Relaxed structures: Pbam Ca2SnO4(010) on P63/mmc BN(0001)

2 cells of Ca2SnO4(010) on 7 of BN(0001), with [001] along [5-4-10]; the film is strained by +1.3% and −0.2% in the plane and −0.5% along its normal. The learned potential PET-MAD placed the film on the substrate, for up to three pairs of terminations. DFT then relaxed up to 6 Å on each side of the interface, with the rest of the substrate held and the rest of the film rigid, and the same atoms of each slab alone.

The interface (42 B, 16 Ca, 42 N, 32 O and 8 Sn atoms), relaxed in r2SCAN+rVV10:
140
Lattice="-1.2511 6.5011 0 -5.0046 -4.3341 0 0 0 50.4" pbc="T T F"
B -4.988 -2.889 6.768
N -4.988 -1.444 6.768
N -2.486 -1.444 6.768
B -3.737 -0.722 6.768
B -1.234 -0.722 6.768
N -3.737 0.723 6.768
N -1.235 0.723 6.768
B -4.988 1.445 6.768
B -2.486 1.445 6.768
N -4.988 2.89 6.768
N -2.486 2.89 6.768
B -3.737 3.612 6.768
B -1.234 3.612 6.768
N -1.235 5.057 6.768
N -5.014 -2.898 10.091
B -5.014 -1.454 10.091
B -2.512 -1.454 10.091
N -3.763 -0.732 10.091
N -1.261 -0.731 10.091
B -3.763 0.713 10.091
B -1.261 0.713 10.091
N -5.014 1.436 10.091
N -2.512 1.436 10.091
B -5.014 2.88 10.091
B -2.512 2.88 10.091
N -3.763 3.603 10.091
N -1.261 3.603 10.091
B -1.261 5.047 10.091
B -5.005 -2.889 13.46
N -5.005 -1.445 13.46
N -2.502 -1.445 13.46
B -3.753 -0.722 13.46
B -1.251 -0.722 13.46
N -3.753 0.722 13.46
N -1.251 0.722 13.46
B -5.005 1.445 13.46
B -2.502 1.445 13.46
N -5.005 2.889 13.46
N -2.502 2.889 13.46
B -3.753 3.612 13.46
B -1.251 3.612 13.46
N -1.251 5.056 13.46
N -5.005 -2.889 16.695
B -5.005 -1.445 16.695
B -2.502 -1.445 16.695
N -3.753 -0.722 16.695
N -1.251 -0.722 16.695
B -3.753 0.722 16.695
B -1.251 0.722 16.695
N -5.005 1.445 16.695
N -2.502 1.445 16.695
B -5.005 2.889 16.695
B -2.502 2.889 16.695
N -3.753 3.612 16.695
N -1.251 3.612 16.695
B -1.251 5.056 16.695
B -5.032 -2.882 20.01
N -5.03 -1.437 20.01
N -2.528 -1.437 20.015
B -3.78 -0.715 20.012
B -1.276 -0.713 20.012
N -3.78 0.73 20.019
N -1.277 0.731 20.006
B -5.031 1.453 20.011
B -2.527 1.452 20.012
N -5.031 2.897 20.012
N -2.529 2.897 20.008
B -3.78 3.619 20.01
B -1.277 3.62 20.012
N -1.277 5.065 20.009
B -2.519 -1.426 23.159
B -2.534 2.89 23.213
N -3.802 3.618 23.181
N -1.286 3.613 23.157
B -5.053 -1.451 23.294
N -3.786 -0.712 23.269
B -3.792 0.742 23.288
B -5.072 2.915 23.344
B -1.312 5.051 23.308
N -1.298 -0.734 23.393
N -5.053 1.454 23.397
N -2.563 1.469 23.43
N -5.033 -2.862 23.541
B -1.305 0.713 23.958
O -1.432 0.625 25.481
Ca -2.686 -1.368 25.757
Ca -3.348 1.965 25.786
O -2.169 3.831 26.029
O -3.74 -3.208 26.8
O -4.307 0.045 26.788
Ca -0.678 2.455 26.922
Ca -1.295 5.661 26.928
O -2.019 -1.145 28.223
O -2.628 2.009 28.228
Sn -3.613 0.182 28.7
Sn -4.205 3.442 28.662
O -4.555 -1.689 29.149
O -5.184 1.571 29.145
Ca -1.5 2.269 30.423
Ca -2.127 5.532 30.424
O -3.45 3.587 30.525
O -2.841 0.332 30.567
O -5.02 -3.457 31.61
O -5.645 -0.207 31.61
Ca -3.69 -1.515 31.727
Ca -4.316 1.736 31.727
O -1.733 -1.148 33.007
O -2.359 2.103 33.007
Sn -0.771 0.723 33.48
Sn -1.397 3.974 33.48
O -4.815 -1.739 33.953
O -5.44 1.512 33.953
Ca -2.857 -1.372 35.232
Ca -3.482 1.879 35.232
O -1.526 0.572 35.35
O -2.152 3.823 35.35
O -4.341 0.031 36.427
O -4.967 3.281 36.427
Ca -0.667 2.42 36.545
Ca -1.293 5.671 36.545
O -1.998 -1.196 37.824
O -2.624 2.055 37.824
Sn -3.585 0.181 38.297
Sn -4.21 3.432 38.297
O -4.547 -1.69 38.737
O -5.172 1.561 38.737
Ca -1.486 2.272 39.979
Ca -2.112 5.523 39.979
O -2.82 0.329 40.166
O -3.445 3.579 40.166
O -4.994 -3.461 41.165
O -5.62 -0.211 41.165
Ca -3.677 -1.522 41.419
Ca -4.303 1.729 41.419
O -1.754 -1.15 42.612
O -2.38 2.1 42.612
Sn -0.808 0.716 42.985
Sn -1.433 3.966 42.985
O -5.029 -1.782 43.59
O -5.655 1.468 43.59

The strained slab of Pbam Ca2SnO4(010) alone (16 Ca, 32 O and 8 Sn atoms), relaxed in r2SCAN+rVV10:
56
Lattice="-1.2511 6.5011 0 -5.0046 -4.3341 0 0 0 32" pbc="T T F"
Ca -2.593 -1.306 7.124
O -1.472 0.595 7.111
Ca -3.219 1.945 7.124
O -2.098 3.846 7.111
O -4.294 0.052 8.071
O -4.92 3.303 8.071
Ca -0.643 2.44 8.227
Ca -1.269 5.691 8.228
O -1.998 -1.191 9.533
O -2.623 2.059 9.532
Sn -3.583 0.189 9.978
Sn -4.208 3.44 9.978
O -4.544 -1.681 10.44
O -5.17 1.569 10.44
Ca -1.491 2.277 11.726
Ca -2.117 5.527 11.726
O -2.824 0.335 11.844
O -3.449 3.586 11.844
O -5.01 -3.455 12.908
O -5.636 -0.205 12.908
Ca -3.681 -1.513 13.025
Ca -4.306 1.737 13.025
O -1.724 -1.146 14.305
O -2.349 2.104 14.305
Sn -0.762 0.725 14.777
Sn -1.387 3.976 14.777
O -4.805 -1.737 15.25
O -5.431 1.514 15.25
Ca -2.847 -1.37 16.529
Ca -3.473 1.881 16.529
O -1.517 0.574 16.648
O -2.143 3.825 16.648
O -4.332 0.032 17.725
O -4.957 3.283 17.725
Ca -0.658 2.422 17.843
Ca -1.284 5.673 17.843
O -1.989 -1.194 19.121
O -2.615 2.056 19.121
Sn -3.575 0.183 19.595
Sn -4.201 3.433 19.595
O -4.537 -1.688 20.035
O -5.163 1.563 20.035
Ca -1.477 2.274 21.277
Ca -2.102 5.524 21.277
O -2.81 0.331 21.463
O -3.436 3.581 21.463
O -4.984 -3.459 22.463
O -5.61 -0.209 22.463
Ca -3.668 -1.52 22.717
Ca -4.294 1.731 22.717
O -1.745 -1.149 23.91
O -2.37 2.102 23.91
Sn -0.798 0.717 24.283
Sn -1.424 3.968 24.283
O -5.02 -1.781 24.887
O -5.645 1.47 24.887

The interface (42 B, 16 Ca, 42 N, 32 O and 8 Sn atoms), relaxed in r2SCAN+rVV10:
140
Lattice="-1.2511 6.5011 0 -5.0046 -4.3341 0 0 0 50.4" pbc="T T F"
B -4.988 -2.889 6.58
N -4.988 -1.444 6.58
N -2.486 -1.444 6.58
B -3.737 -0.722 6.58
B -1.234 -0.722 6.58
N -3.737 0.723 6.58
N -1.235 0.723 6.58
B -4.988 1.445 6.58
B -2.486 1.445 6.58
N -4.988 2.89 6.58
N -2.486 2.89 6.58
B -3.737 3.612 6.58
B -1.234 3.612 6.58
N -1.235 5.057 6.58
N -5.014 -2.898 9.903
B -5.014 -1.454 9.903
B -2.512 -1.454 9.903
N -3.763 -0.732 9.903
N -1.261 -0.731 9.903
B -3.763 0.713 9.903
B -1.261 0.713 9.903
N -5.014 1.436 9.903
N -2.512 1.436 9.903
B -5.014 2.88 9.903
B -2.512 2.88 9.903
N -3.763 3.603 9.903
N -1.261 3.603 9.903
B -1.261 5.047 9.903
B -5.005 -2.889 13.272
N -5.005 -1.445 13.272
N -2.502 -1.445 13.272
B -3.753 -0.722 13.272
B -1.251 -0.722 13.272
N -3.753 0.722 13.272
N -1.251 0.722 13.272
B -5.005 1.445 13.272
B -2.502 1.445 13.272
N -5.005 2.889 13.272
N -2.502 2.889 13.272
B -3.753 3.612 13.272
B -1.251 3.612 13.272
N -1.251 5.056 13.272
N -5.005 -2.889 16.508
B -5.005 -1.445 16.508
B -2.502 -1.445 16.508
N -3.753 -0.722 16.508
N -1.251 -0.722 16.508
B -3.753 0.722 16.508
B -1.251 0.722 16.508
N -5.005 1.445 16.508
N -2.502 1.445 16.508
B -5.005 2.889 16.508
B -2.502 2.889 16.508
N -3.753 3.612 16.508
N -1.251 3.612 16.508
B -1.251 5.056 16.508
B -5.011 -2.894 19.846
N -5.011 -1.449 19.845
N -2.509 -1.449 19.841
B -3.759 -0.727 19.845
B -1.258 -0.726 19.846
N -3.76 0.718 19.85
N -1.257 0.718 19.841
B -5.011 1.441 19.846
B -2.508 1.44 19.846
N -5.011 2.885 19.846
B -3.76 3.608 19.846
B -1.257 3.608 19.846
N -1.257 5.053 19.846
N -2.508 2.885 19.851
N -1.284 -0.732 23.029
N -5.041 -2.901 23.136
B -1.279 0.705 23.125
B -2.538 2.876 23.132
B -1.298 5.05 23.135
B -5.032 -1.465 23.175
B -2.527 -1.452 23.157
N -3.786 -0.736 23.182
B -3.787 0.703 23.19
N -2.538 1.432 23.177
N -3.781 3.599 23.182
N -1.285 3.6 23.18
N -5.043 1.428 23.253
B -5.044 2.887 23.252
O -5.077 3.099 25.874
O -2.576 5.274 25.881
Ca -5.433 0.985 26.108
Ca -2.933 3.162 26.102
O -4.112 -0.537 27.169
O -1.609 1.635 27.167
Sn -4.5 -2.618 27.604
Sn -1.997 -0.449 27.606
O -6.163 1.835 28.182
O -3.664 3.998 28.179
Ca -4.846 0.312 29.435
Ca -2.344 2.48 29.432
O -5.013 -2.023 29.477
O -2.51 0.143 29.477
O -4.382 2.305 30.59
O -1.88 4.472 30.59
Ca -2.974 -1.851 30.676
Ca -0.471 0.317 30.676
O -4.271 -0.349 31.973
O -1.769 1.818 31.973
Sn -3.872 1.713 32.446
Sn -1.37 3.88 32.446
O -5.973 1.611 32.92
O -3.471 3.778 32.92
Ca -3.516 -1.21 34.199
Ca -1.014 0.957 34.199
O -3.361 1.136 34.316
O -0.859 3.303 34.316
O -3.987 -3.198 35.395
O -1.484 -1.031 35.395
Ca -5.394 0.956 35.512
Ca -2.891 3.123 35.512
O -4.097 -0.555 36.792
O -1.595 1.612 36.792
Sn -4.498 -2.62 37.265
Sn -1.995 -0.453 37.265
O -6.149 1.818 37.738
O -3.647 3.985 37.738
Ca -4.853 0.306 39.017
Ca -2.35 2.473 39.017
O -5.011 -2.034 39.118
O -2.508 0.133 39.118
O -4.389 2.304 40.219
O -1.887 4.471 40.219
Ca -2.968 -1.863 40.277
Ca -0.466 0.303 40.277
O -4.293 -0.335 41.513
O -1.791 1.832 41.513
Sn -3.879 1.714 42.094
Sn -1.377 3.881 42.094
O -5.997 1.637 42.525
O -3.495 3.804 42.525
Ca -3.574 -1.169 43.585
Ca -1.071 0.998 43.585
O -3.2 0.926 43.821
O -0.698 3.094 43.821

The strained slab of Pbam Ca2SnO4(010) alone (16 Ca, 32 O and 8 Sn atoms), relaxed in r2SCAN+rVV10:
56
Lattice="-1.2511 6.5011 0 -5.0046 -4.3341 0 0 0 32" pbc="T T F"
O -5.075 3.108 7.024
O -2.572 5.275 7.025
Ca -5.45 1.013 7.269
Ca -2.948 3.18 7.269
O -4.12 -0.523 8.318
O -1.617 1.644 8.319
Sn -4.505 -2.607 8.748
Sn -2.002 -0.44 8.748
O -6.17 1.843 9.333
O -3.667 4.01 9.333
O -5.015 -2.018 10.623
O -2.513 0.149 10.624
Ca -4.848 0.317 10.584
Ca -2.346 2.485 10.584
O -4.385 2.311 11.738
O -1.883 4.478 11.738
Ca -2.976 -1.845 11.822
Ca -0.474 0.322 11.822
O -4.274 -0.343 13.12
O -1.772 1.823 13.12
Sn -3.875 1.719 13.594
Sn -1.373 3.886 13.594
O -5.976 1.617 14.067
O -3.474 3.784 14.067
Ca -3.519 -1.204 15.346
Ca -1.016 0.963 15.346
O -3.364 1.142 15.464
O -0.862 3.309 15.464
O -3.99 -3.192 16.542
O -1.487 -1.025 16.542
Ca -5.396 0.962 16.66
Ca -2.894 3.129 16.66
O -4.1 -0.549 17.94
O -1.598 1.618 17.94
Sn -4.501 -2.614 18.412
Sn -1.998 -0.447 18.412
O -6.152 1.824 18.885
O -3.65 3.991 18.885
Ca -4.856 0.312 20.164
Ca -2.353 2.479 20.164
O -5.014 -2.028 20.265
O -2.511 0.139 20.265
Ca -2.971 -1.858 21.424
Ca -0.469 0.309 21.424
O -4.392 2.309 21.366
O -1.89 4.476 21.366
O -4.296 -0.329 22.66
O -1.794 1.838 22.66
Sn -3.882 1.72 23.242
Sn -1.38 3.887 23.242
O -6 1.643 23.672
O -3.498 3.81 23.672
Ca -3.577 -1.163 24.732
Ca -1.074 1.004 24.732
O -3.203 0.932 24.968
O -0.7 3.099 24.968

The interface (42 B, 16 Ca, 42 N, 32 O and 8 Sn atoms), relaxed in r2SCAN+rVV10:
140
Lattice="-1.2511 6.5011 0 -5.0046 -4.3341 0 0 0 50.4" pbc="T T F"
B -4.988 -2.889 6.903
N -4.988 -1.444 6.903
N -2.486 -1.444 6.903
B -3.737 -0.722 6.903
B -1.234 -0.722 6.903
N -3.737 0.723 6.903
N -1.235 0.723 6.903
B -4.988 1.445 6.903
B -2.486 1.445 6.903
N -4.988 2.89 6.903
N -2.486 2.89 6.903
B -3.737 3.612 6.903
B -1.234 3.612 6.903
N -1.235 5.057 6.903
N -5.014 -2.898 10.226
B -5.014 -1.454 10.226
B -2.512 -1.454 10.226
N -3.763 -0.732 10.226
N -1.261 -0.731 10.226
B -3.763 0.713 10.226
B -1.261 0.713 10.226
N -5.014 1.436 10.226
N -2.512 1.436 10.226
B -5.014 2.88 10.226
B -2.512 2.88 10.226
N -3.763 3.603 10.226
N -1.261 3.603 10.226
B -1.261 5.047 10.226
B -5.005 -2.889 13.595
N -5.005 -1.445 13.595
N -2.502 -1.445 13.595
B -3.753 -0.722 13.595
B -1.251 -0.722 13.595
N -3.753 0.722 13.595
N -1.251 0.722 13.595
B -5.005 1.445 13.595
B -2.502 1.445 13.595
N -5.005 2.889 13.595
N -2.502 2.889 13.595
B -3.753 3.612 13.595
B -1.251 3.612 13.595
N -1.251 5.056 13.595
N -5.005 -2.889 16.83
B -5.005 -1.445 16.83
B -2.502 -1.445 16.83
N -3.753 -0.722 16.83
N -1.251 -0.722 16.83
B -3.753 0.722 16.83
B -1.251 0.722 16.83
N -5.005 1.445 16.83
N -2.502 1.445 16.83
B -5.005 2.889 16.83
B -2.502 2.889 16.83
N -3.753 3.612 16.83
N -1.251 3.612 16.83
B -1.251 5.056 16.83
B -4.981 -2.884 20.141
N -4.98 -1.439 20.138
N -2.477 -1.439 20.131
B -3.729 -0.716 20.14
B -1.227 -0.716 20.136
N -3.729 0.728 20.136
N -1.226 0.728 20.141
B -4.98 1.45 20.142
B -2.478 1.45 20.14
N -4.98 2.895 20.143
N -2.478 2.895 20.137
B -3.728 3.618 20.138
B -1.227 3.617 20.14
N -1.227 5.062 20.145
N -3.685 -0.714 23.22
N -3.695 3.613 23.313
B -4.927 -1.437 23.411
B -2.461 -1.446 23.408
B -3.688 0.727 23.37
N -4.965 1.443 23.411
B -4.953 2.89 23.376
N -2.463 1.45 23.531
B -2.449 2.873 23.451
N -1.19 3.606 23.487
N -4.918 -2.876 23.588
B -1.193 5.041 23.566
N -1.221 -0.768 23.863
B -1.213 0.797 24.065
O -1.187 0.981 25.626
O -3.687 -1.185 25.892
Sn -1.634 -1.057 26.221
Sn -4.127 -3.147 26.262
O -5.829 1.346 26.647
O -3.3 3.422 26.604
Ca -4.527 -0.189 27.847
Ca -2.035 1.964 27.857
O -4.717 -2.563 28.084
O -2.144 -0.374 28.052
O -4.051 1.793 29.08
O -1.561 3.949 29.077
Ca -3.909 4.147 29.256
Ca -1.404 6.303 29.255
O -3.949 -0.861 30.496
O -1.449 1.302 30.506
Sn -3.55 1.199 30.95
Sn -1.048 3.366 30.95
O -5.651 1.098 31.424
O -3.148 3.265 31.424
Ca -3.194 -1.724 32.703
Ca -0.691 0.443 32.703
O -3.039 0.622 32.821
O -0.537 2.789 32.821
O -4.916 2.79 33.899
O -2.413 4.957 33.899
Ca -5.071 0.443 34.016
Ca -2.569 2.61 34.016
O -3.775 -1.069 35.296
O -1.272 1.099 35.296
Sn -4.175 -3.133 35.769
Sn -1.673 -0.966 35.769
O -5.827 1.305 36.242
O -3.325 3.472 36.242
Ca -4.531 -0.207 37.521
Ca -2.028 1.96 37.521
O -4.684 -2.554 37.639
O -2.182 -0.387 37.639
O -4.058 1.779 38.717
O -1.556 3.946 38.717
Ca -3.905 4.127 38.834
Ca -1.403 6.294 38.834
O -3.954 -0.866 40.106
O -1.452 1.301 40.106
Sn -3.553 1.196 40.581
Sn -1.051 3.363 40.581
O -5.651 1.092 41.018
O -3.148 3.259 41.018
Ca -3.216 -1.721 42.327
Ca -0.714 0.446 42.327
O -3.076 0.645 42.481
O -0.574 2.811 42.481
Ca -5.252 0.629 43.449
O -4.957 2.815 43.445
Ca -2.75 2.796 43.449
O -2.454 4.982 43.445

The strained slab of Pbam Ca2SnO4(010) alone (16 Ca, 32 O and 8 Sn atoms), relaxed in r2SCAN+rVV10:
56
Lattice="-1.2511 6.5011 0 -5.0046 -4.3341 0 0 0 32" pbc="T T F"
O -3.624 -1.234 7.117
O -1.121 0.933 7.117
Sn -4.142 -3.163 7.702
Sn -1.64 -0.996 7.702
O -5.809 1.289 8.095
O -3.306 3.455 8.095
Ca -4.523 -0.196 9.278
Ca -2.021 1.971 9.278
O -4.686 -2.536 9.522
O -2.184 -0.369 9.522
O -4.05 1.786 10.525
O -1.548 3.953 10.525
Ca -3.898 4.138 10.704
Ca -1.395 6.305 10.704
O -3.941 -0.867 11.952
O -1.438 1.3 11.951
Sn -3.541 1.196 12.395
Sn -1.039 3.363 12.395
O -5.642 1.095 12.869
O -3.14 3.261 12.869
Ca -3.185 -1.727 14.148
Ca -0.683 0.44 14.148
O -5.532 -1.548 14.265
O -3.03 0.619 14.265
O -4.907 2.787 15.344
O -2.405 4.954 15.344
Ca -5.063 0.44 15.461
Ca -2.56 2.607 15.461
O -3.766 -1.072 16.741
O -1.264 1.095 16.741
Sn -4.167 -3.136 17.214
Sn -1.664 -0.969 17.214
O -5.819 1.302 17.687
O -3.316 3.469 17.687
Ca -4.522 -0.211 18.966
Ca -2.019 1.956 18.966
O -4.675 -2.558 19.084
O -2.173 -0.391 19.084
O -4.05 1.776 20.161
O -1.547 3.943 20.161
Ca -3.896 4.123 20.279
Ca -1.394 6.29 20.279
O -3.945 -0.869 21.551
O -1.443 1.298 21.551
Sn -3.544 1.192 22.026
Sn -1.042 3.359 22.026
O -5.642 1.089 22.463
O -3.14 3.256 22.463
Ca -3.207 -1.724 23.771
Ca -0.705 0.443 23.771
O -3.068 0.641 23.926
O -0.565 2.808 23.926
Ca -5.243 0.625 24.894
O -4.948 2.812 24.89
Ca -2.741 2.793 24.894
O -2.446 4.979 24.89
